Relaxed structures: Fm-3m TaC(100) on P6/mmm TaB2(10-12)

2 cells of TaC(100) on 1 of TaB2(10-12), with [011] along [1-210]; the film is strained by −0.3% and −2.2% in the plane and +0.5% along its normal. The learned potential PET-MAD placed the film on the substrate, for up to three pairs of terminations. DFT then relaxed up to 6 Å on each side of the interface, with the rest of the substrate held and the rest of the film rigid, and the same atoms of each slab alone.

The strained slab of Fm-3m TaC(100) alone (12 C and 12 Ta atoms), relaxed in r2SCAN+rVV10:
24
Lattice="3.082 0 0 0 6.2812 0 0 0 25.6" pbc="T T F"
C 3.078 0.302 7.133
C 3.078 3.443 7.133
Ta 1.537 1.872 7.35
Ta 1.537 5.013 7.35
C 1.537 1.872 9.424
C 1.537 5.013 9.424
Ta 3.078 0.302 9.489
Ta 3.078 3.442 9.49
Ta 1.535 1.878 11.636
Ta 1.535 5.019 11.636
C 3.076 0.308 11.708
C 3.076 3.448 11.709
Ta 3.078 0.303 13.916
C 1.537 1.873 13.916
Ta 3.078 3.443 13.916
C 1.537 5.013 13.916
Ta 1.538 1.874 16.093
Ta 1.538 5.014 16.093
C 3.079 0.304 16.172
C 3.079 3.445 16.172
Ta 0.001 0.307 18.238
Ta 0.001 3.448 18.238
C 1.542 1.876 18.472
C 1.542 5.017 18.472

The interface (16 B, 12 C and 20 Ta atoms), relaxed in r2SCAN+rVV10:
48
Lattice="3.082 0 0 0 6.2812 0 0 0 38.4" pbc="T T F"
Ta 3.08 0.583 7.404
B 0.001 4.513 7.75
B 1.542 5.202 7.914
Ta 1.542 2.939 8.677
B 1.541 0.521 9.117
B 0 1.305 9.565
Ta 0.001 5.213 10.049
B 0 2.84 10.508
B 1.541 3.607 10.965
Ta 1.542 1.223 11.418
B 1.541 5.125 11.898
B 0 5.874 12.366
Ta 0 3.49 12.844
B 0 1.111 13.303
B 1.541 1.873 13.769
Ta 1.541 5.771 14.236
B 1.541 3.401 14.7
B 0 4.17 15.177
Ta 0 1.781 15.624
B 0 5.686 16.186
B 1.541 0.121 16.684
Ta 1.541 4.042 16.991
B 1.541 1.662 17.46
B 0 2.405 17.96
C 0 3.815 18.745
C 0 0.391 19.821
Ta 1.541 1.942 19.777
Ta 1.541 5.173 19.81
Ta 0 0.431 22.019
C 1.541 1.963 22.001
Ta 0 3.504 22.037
C 1.541 5.105 21.966
Ta 1.541 1.957 24.21
C 0 3.533 24.221
Ta 1.541 5.103 24.195
C 0 0.389 24.256
Ta 0 0.388 26.464
C 1.541 1.958 26.464
Ta 0 3.528 26.464
C 1.541 5.099 26.464
Ta 1.541 1.959 28.642
Ta 1.541 5.099 28.642
C 0.001 0.389 28.72
C 0.001 3.53 28.72
Ta 0.005 0.392 30.786
Ta 0.005 3.533 30.786
C 1.546 1.962 31.02
C 1.546 5.102 31.02

The slab of P6/mmm TaB2(10-12) alone (16 B and 8 Ta atoms), relaxed in r2SCAN+rVV10:
24
Lattice="3.082 0 0 0 6.2812 0 0 0 24" pbc="T T F"
Ta 3.08 0.583 6.82
B 0.001 4.513 7.166
B 1.542 5.202 7.33
Ta 1.542 2.939 8.093
B 1.541 0.521 8.533
B 0 1.305 8.982
Ta 0.001 5.213 9.465
B 0 2.84 9.925
B 1.541 3.607 10.381
Ta 1.542 1.223 10.834
B 1.541 5.125 11.314
B 0 5.874 11.782
Ta 0 3.493 12.266
B 0 1.111 12.71
B 1.541 1.882 13.172
Ta 1.541 5.77 13.642
B 1.541 3.396 14.147
B 0 4.187 14.609
Ta 0 1.76 15.01
B 0 5.711 15.663
B 1.541 0.172 16.125
Ta 1.541 4.004 16.372
B 1.541 1.722 16.965
B 0 2.505 17.224
